Relaxed structures from a DFT study of C on Si's site near the interface of nitrided SiO2 on 4H-SiC(11-20)

They can include metastable forms and reference structures, such as a clean host or a free molecule. Learned potentials proposed many of the starting structures, and made any amorphous part.

A periodic cell (C137H8N24O120Si213, charge -2), relaxed in HSE06:
502
Lattice="10.6618 10.0772 0 -10.6618 10.0772 0 0.2082 1.0451 27.3764" pbc="T T T"
Si -8.027 10.256 0.621
C -7.943 12.214 0.579
C 2.759 12.215 0.594
Si 0.935 2.903 0.652
Si -0.762 5.434 0.671
Si 6.204 7.823 0.744
C -4.351 9.686 0.722
C 6.317 9.697 0.743
Si 2.747 10.199 0.663
Si 0.986 12.939 0.659
Si -0.698 15.457 0.702
N 0.847 4.642 0.839
Si 4.589 5.303 0.794
Si -4.463 7.807 0.752
Si -2.63 10.466 0.751
Si 8.018 10.485 0.753
Si -4.395 12.93 0.802
Si 6.279 12.946 0.811
Si 4.595 15.367 0.806
Si 0.94 17.92 0.797
N -4.449 4.616 0.924
N -6.051 7.041 0.929
N 4.646 7.045 0.903
N -0.907 7.054 0.853
N -9.652 9.604 0.874
N -2.814 12.222 0.928
N 7.855 12.223 0.937
N -4.449 14.681 0.912
N 0.883 14.712 0.873
N -0.642 17.208 0.923
C 1.883 8.147 0.972
N 1.19 9.501 0.957
C 0.04 2.126 2.15
Si 1.775 5.339 2.142
Si -1.685 7.751 2.123
Si 3.559 7.857 2.09
C -7.041 9.661 2.143
C 0.061 12.161 2.124
C -1.721 14.733 2.133
Si 0.08 0.244 2.189
Si -1.753 2.777 2.204
C -1.743 4.63 2.151
C 3.557 4.665 2.213
Si -3.488 5.293 2.222
C -3.503 7.175 2.209
C 1.81 7.217 2.203
C 7.219 7.169 2.172
Si -7.015 7.752 2.229
C -1.689 9.686 2.164
C 3.707 9.742 2.227
C 8.973 9.699 2.175
Si 0.122 10.223 2.151
Si -5.281 10.344 2.213
Si -7.088 12.847 2.208
Si -1.734 12.83 2.179
Si 3.596 12.819 2.221
C 3.586 14.722 2.245
Si 1.823 15.344 2.219
Si -3.495 15.358 2.208
C 1.877 17.229 2.24
Si -1.677 17.874 2.198
Si 5.422 10.367 2.257
C -5.323 12.229 2.259
C 5.371 12.246 2.274
Si 0.919 2.777 3.716
C 0.934 4.668 3.73
Si -0.85 5.296 3.706
Si 4.481 5.312 3.74
C 4.517 7.197 3.731
Si -4.376 7.799 3.748
Si 0.92 7.796 3.722
Si 6.285 7.797 3.735
C -4.375 9.696 3.743
Si -7.94 10.305 3.716
Si -2.578 10.314 3.724
Si 2.737 10.308 3.73
C -7.97 12.203 3.733
C 2.694 12.207 3.75
Si 0.919 12.811 3.716
Si -0.839 15.355 3.729
C -4.381 4.665 3.785
C -6.158 7.179 3.793
C -0.861 7.189 3.759
C -9.717 9.687 3.755
C 0.948 9.685 3.765
C 6.32 9.692 3.765
Si 8.083 10.324 3.757
C -2.596 12.225 3.756
C 8.066 12.216 3.777
Si -4.388 12.849 3.764
Si 6.282 12.855 3.783
C -4.384 14.742 3.762
C 0.931 14.714 3.758
Si 4.497 15.356 3.778
C -0.826 17.258 3.764
Si 0.959 17.871 3.765
Si 3.62 7.798 5.248
Si 0.067 0.248 5.288
C 0.054 2.142 5.278
Si -1.72 2.77 5.293
C -1.723 4.655 5.28
C 3.602 4.65 5.281
Si -3.495 5.29 5.297
Si 1.822 5.286 5.26
C -3.497 7.182 5.297
C 1.837 7.175 5.265
C 7.181 7.179 5.282
Si -7.048 7.8 5.301
Si -1.72 7.8 5.276
C -7.047 9.691 5.274
C -1.719 9.691 5.285
C 3.62 9.69 5.285
C 8.961 9.687 5.295
Si -5.265 10.322 5.272
Si 0.059 10.312 5.278
Si 5.398 10.317 5.281
C -5.282 12.217 5.293
C 0.047 12.209 5.28
C 5.38 12.213 5.303
Si -7.062 12.842 5.267
Si -1.723 12.836 5.286
Si 3.599 12.831 5.282
C -1.726 14.728 5.277
C 3.601 14.721 5.306
Si 1.825 15.347 5.287
Si -3.502 15.364 5.285
C 1.838 17.246 5.301
Si -1.711 17.877 5.291
Si 0.942 2.766 6.809
C -4.389 4.652 6.837
C 0.942 4.651 6.815
Si -0.832 5.286 6.806
Si 4.493 5.284 6.807
C -6.16 7.177 6.84
C -0.826 7.178 6.822
C 4.502 7.178 6.816
Si -4.384 7.802 6.816
Si 0.952 7.796 6.796
Si 6.277 7.8 6.805
C -9.71 9.689 6.834
C -4.386 9.692 6.819
C 0.948 9.687 6.83
C 6.283 9.688 6.823
Si -7.937 10.323 6.812
Si -2.607 10.321 6.811
Si 2.723 10.314 6.813
Si 8.058 10.322 6.819
C -7.944 12.216 6.82
C -2.617 12.216 6.83
C 2.714 12.21 6.829
C 8.049 12.216 6.836
Si -4.393 12.842 6.817
Si 0.939 12.831 6.811
Si 6.271 12.84 6.825
C -4.391 14.73 6.826
C 0.939 14.721 6.828
Si -0.833 15.357 6.812
Si 4.497 15.357 6.828
C -0.823 17.25 6.828
Si 0.949 17.876 6.823
Si 1.83 5.282 8.341
C 1.841 7.175 8.342
C 7.172 7.176 8.345
Si -1.712 7.798 8.344
Si 3.616 7.8 8.345
Si -5.274 10.324 8.343
Si 5.388 10.321 8.345
Si -3.499 15.361 8.349
Si -1.715 17.875 8.35
C 0.053 2.136 8.355
Si -1.724 2.761 8.361
C -1.722 4.649 8.356
C 3.606 4.652 8.353
Si -3.496 5.284 8.356
C -3.489 7.177 8.351
Si -7.047 7.801 8.363
C -7.051 9.692 8.36
C -1.718 9.688 8.357
C 3.612 9.69 8.362
C 8.948 9.688 8.362
Si 0.059 10.315 8.361
C -5.283 12.217 8.353
C 0.05 12.21 8.357
C 5.379 12.215 8.359
Si -7.058 12.841 8.354
Si -1.726 12.835 8.359
Si 3.603 12.836 8.361
C -1.725 14.724 8.356
C 3.605 14.726 8.366
Si 1.83 15.355 8.354
C 1.841 17.251 8.356
Si 0.06 20.397 8.366
Si 0.933 2.756 9.889
C 0.94 4.645 9.885
C -4.389 4.652 9.896
Si -0.837 5.277 9.885
Si 4.499 5.283 9.879
C -6.148 7.179 9.903
C -0.819 7.171 9.882
C 4.513 7.179 9.893
Si -4.372 7.802 9.876
Si 0.959 7.795 9.871
Si 6.288 7.801 9.871
C -9.712 9.685 9.92
C -4.382 9.69 9.877
C 0.949 9.685 9.918
C 6.281 9.689 9.879
Si -7.937 10.318 9.899
Si -2.605 10.319 9.887
Si 2.724 10.315 9.899
Si 8.057 10.32 9.891
C -7.95 12.214 9.906
C -2.62 12.213 9.905
C 2.71 12.212 9.912
C 8.042 12.213 9.906
Si -4.396 12.842 9.879
Si 0.931 12.829 9.892
Si 6.266 12.841 9.883
C -4.389 14.73 9.89
C 0.937 14.719 9.892
Si -0.838 15.352 9.888
Si 4.499 15.359 9.889
C -0.82 17.247 9.884
Si 0.957 17.872 9.882
C 0.041 2.129 11.429
Si -1.742 2.747 11.449
C -1.738 4.641 11.435
C 3.62 4.657 11.42
Si -3.51 5.286 11.426
Si 1.834 5.268 11.408
C -3.48 7.182 11.407
C 1.854 7.175 11.398
C 7.182 7.182 11.403
Si -7.028 7.799 11.438
Si -1.693 7.799 11.408
Si 3.634 7.799 11.43
C -7.048 9.696 11.447
C -1.719 9.691 11.432
C 3.614 9.696 11.448
C 8.943 9.691 11.434
Si -5.261 10.324 11.401
Si 5.4 10.323 11.402
C -5.281 12.225 11.412
C 0.041 12.205 11.431
C 5.381 12.225 11.417
Si -7.069 12.843 11.44
Si -1.743 12.822 11.448
Si 3.592 12.841 11.447
C -1.738 14.717 11.436
C 3.619 14.734 11.428
Si 1.833 15.344 11.416
Si -3.511 15.363 11.421
C 1.854 17.251 11.406
Si -1.694 17.876 11.411
Si 0.057 10.307 11.463
Si 0.057 20.386 11.464
Si -0.817 5.284 12.937
C -0.767 7.17 12.939
Si 1.001 7.788 12.948
C -4.364 9.692 12.942
C 6.298 9.692 12.943
Si -0.817 15.36 12.941
C -0.768 17.247 12.941
Si 0.889 2.719 12.99
C 0.931 4.624 12.956
Si 4.481 5.289 12.974
C -6.103 7.171 13.006
C 4.559 7.171 12.999
Si -4.337 7.796 12.958
Si 6.324 7.796 12.954
Si -7.954 10.337 12.987
Si -2.586 10.297 12.994
Si 2.708 10.336 12.988
Si 8.075 10.298 12.996
C -7.997 12.221 13.023
C -2.643 12.203 13.027
C 2.664 12.22 13.03
C 8.018 12.203 13.029
Si -4.412 12.846 12.961
Si 0.888 12.795 12.993
Si 6.248 12.846 12.966
C -4.396 14.737 13.002
C 0.93 14.7 12.963
C 6.266 14.737 13.007
Si 4.48 15.365 12.983
Si 1 17.865 12.954
C 0.953 9.677 13.069
C 0.953 19.754 13.069
N 2.019 7.104 14.212
N -5.441 12.217 14.238
N 5.22 12.217 14.244
N 2.018 17.181 14.22
N -0.088 2.003 14.305
N 3.491 4.625 14.289
N -3.331 7.137 14.255
N -1.647 9.577 14.334
N 9.015 9.577 14.334
N -0.089 12.079 14.307
N 3.489 14.702 14.298
N -3.332 17.214 14.252
Si -3.418 5.381 14.447
Si 1.883 5.372 14.38
Si -1.719 7.814 14.41
Si -5.315 10.456 14.352
Si 5.347 10.455 14.354
Si -7.02 12.952 14.445
Si 1.881 15.448 14.388
Si -3.418 15.459 14.442
Si -1.721 17.891 14.412
Si -1.667 2.767 14.514
C -1.661 4.669 14.527
Si -7.072 7.822 14.462
Si 3.591 7.821 14.454
C -7.011 9.687 14.464
C 3.651 9.686 14.463
Si -1.669 12.842 14.515
Si 3.64 12.951 14.456
C -1.663 14.745 14.53
Si -0.061 10.329 14.553
Si -0.062 20.407 14.55
H -7.519 10.044 15.368
H 3.142 10.039 15.369
O -4.329 10.113 15.576
O 6.336 10.113 15.577
O 0.92 5.162 15.7
O -1.015 7.112 15.722
O 0.918 15.237 15.708
O -1.019 17.187 15.725
O -4.198 4.941 15.796
H -2.244 12.352 15.786
H 8.422 12.354 15.787
O -4.199 15.023 15.79
Si -0.678 5.505 15.89
O -6.496 7.328 15.899
O 4.169 7.326 15.89
Si -0.681 15.581 15.896
O -7.515 12.605 15.977
O 3.141 12.606 15.989
O 0.442 9.914 16.081
O 0.439 19.991 16.078
O 4.151 4.681 17.104
O 4.154 14.748 17.119
Si -4.283 10.013 17.155
Si 6.377 10.008 17.156
Si -4.932 15.131 17.204
Si 5.733 15.122 17.212
O -1.113 5.07 17.386
Si -6.038 7.591 17.421
Si 4.617 7.595 17.413
Si -7.33 13.4 17.392
Si 3.336 13.388 17.411
O -1.112 15.148 17.396
O -5.537 9.113 17.618
O 5.112 9.119 17.61
O -2.908 9.338 17.594
O 7.742 9.316 17.601
O 5.82 6.566 17.75
Si 0.533 9.974 17.715
Si 0.528 20.047 17.711
O -4.839 6.559 17.754
O -4.265 11.489 17.758
O 6.413 11.482 17.762
O 0.416 1.436 18.14
O 1.903 3.571 18.071
O 0.415 11.518 18.139
O 1.919 13.633 18.118
O -4.263 14.077 18.221
O 6.404 14.069 18.228
O -8.727 9.404 18.273
O 1.943 9.419 18.284
O 3.408 7.326 18.444
O -6.445 12.586 18.486
O 4.229 12.568 18.492
O 3.417 17.402 18.457
O -0.604 19.233 18.548
O -0.599 9.162 18.555
Si -4.839 12.647 18.693
Si 5.834 12.636 18.701
Si 0.947 2.669 19.016
Si -0.792 5.028 18.966
Si -2.147 9.291 19.01
Si 8.512 9.279 19.012
Si 0.944 12.73 19.045
Si -0.792 15.098 18.977
O 0.434 6.034 19.31
Si -7.929 8.485 19.347
Si 2.739 8.485 19.348
O 0.435 16.103 19.325
O -0.353 3.538 19.408
O -0.354 13.61 19.421
O -2.773 8.029 19.794
O -2.766 18.096 19.804
O -2.049 5.502 19.875
O -2.409 10.597 19.939
O 8.259 10.585 19.941
O -2.048 15.571 19.89
O -6.733 9.287 20.068
O 3.95 9.253 20.082
O -4.363 12.416 20.198
O 6.31 12.401 20.206
O 1.749 12.228 20.346
O -8.865 12.274 20.298
O 1.782 7.88 20.502
O 1.783 17.953 20.507
Si 0.651 6.766 20.743
Si -2.237 6.861 20.759
Si 0.655 16.835 20.756
Si -2.234 16.93 20.774
Si -3.47 11.296 20.954
Si 7.201 11.28 20.962
O -0.768 7.392 21.215
O -0.764 17.457 21.235
O 6.146 10.139 21.441
O -4.532 10.161 21.431
Si -6.11 9.779 21.472
Si 4.564 9.766 21.484
O -6.925 11.121 21.806
O 3.767 11.128 21.778
Si -8.312 11.926 21.764
Si 2.349 11.877 21.798
O 1.015 5.687 21.891
O 1.022 15.759 21.909
O -3.21 6.614 22.008
O -3.207 16.692 22.027
O 8.041 12.042 22.114
O -2.634 12.063 22.105
O -6.349 8.603 22.546
O -9.475 11.057 22.486
O -0.984 4.094 22.645
O 4.305 8.617 22.583
O 1.256 10.95 22.552
O -7.985 13.244 22.644
O 2.655 13.202 22.673
O -1 14.189 22.667
O 6.995 14.3 22.917
Si -2.35 3.277 23.04
O -3.675 14.31 22.959
Si -2.361 13.355 23.056
Si 0.166 5.145 23.169
Si 0.173 15.211 23.185
Si -3.827 5.8 23.286
Si -3.831 15.89 23.31
O -5.362 6.32 23.536
O 5.301 6.334 23.572
Si -5.718 7.893 23.854
Si 4.924 7.907 23.899
O -0.508 6.354 23.956
O -0.472 16.432 23.989
O -4.266 8.528 24.079
O 6.387 8.536 24.102
Si -9.635 10.857 24.086
Si 2.33 3.403 24.21
O 1.206 4.541 24.232
Si 1.039 10.794 24.157
Si 2.32 13.444 24.241
O 1.197 14.589 24.25
O -0.534 10.733 24.43
O 10.138 10.755 24.444
O -8.764 9.596 24.545
O -2.978 5.969 24.65
O -2.114 12.838 24.567
O 8.558 12.865 24.565
O 1.864 9.543 24.705
O -2.959 16.073 24.668
O -8.997 12.145 24.822
O 1.651 12.117 24.858
O -3.09 10.493 25.046
O 7.571 10.525 25.012
O -1.768 18.34 25.036
Si -1.563 6.619 25.146
O -6.67 8.234 25.128
O -1.79 8.216 25.077
O -7.057 13.838 25.109
O 3.596 13.833 25.125
Si -1.554 16.744 25.13
O 3.992 8.239 25.18
Si -3.229 8.905 25.241
Si 7.444 8.942 25.225
Si -1.769 11.395 25.214
Si 8.89 11.425 25.209
Si -7.817 9.181 25.791
Si 2.892 9.215 25.924
O -1.114 5.996 26.551
O -3.802 8.391 26.644
O -7.278 10.498 26.628
O 3.522 10.595 26.589
Si -6.616 14.08 26.648
O -1.111 16.216 26.59
O 6.962 8.423 26.661
Si 4.055 14.076 26.661
H 0.421 3.58 26.798
O -1.486 11.428 26.789
O 9.161 11.406 26.79
O -5.067 13.552 26.849
H 0.465 13.696 26.787
O 1.885 18.454 26.811
O 4.13 5.626 26.855
O 5.613 13.567 26.855
O 4.128 15.708 26.867
O 2.014 8.519 27.103
H -4.68 11.075 27.207
H 5.97 11.096 27.242
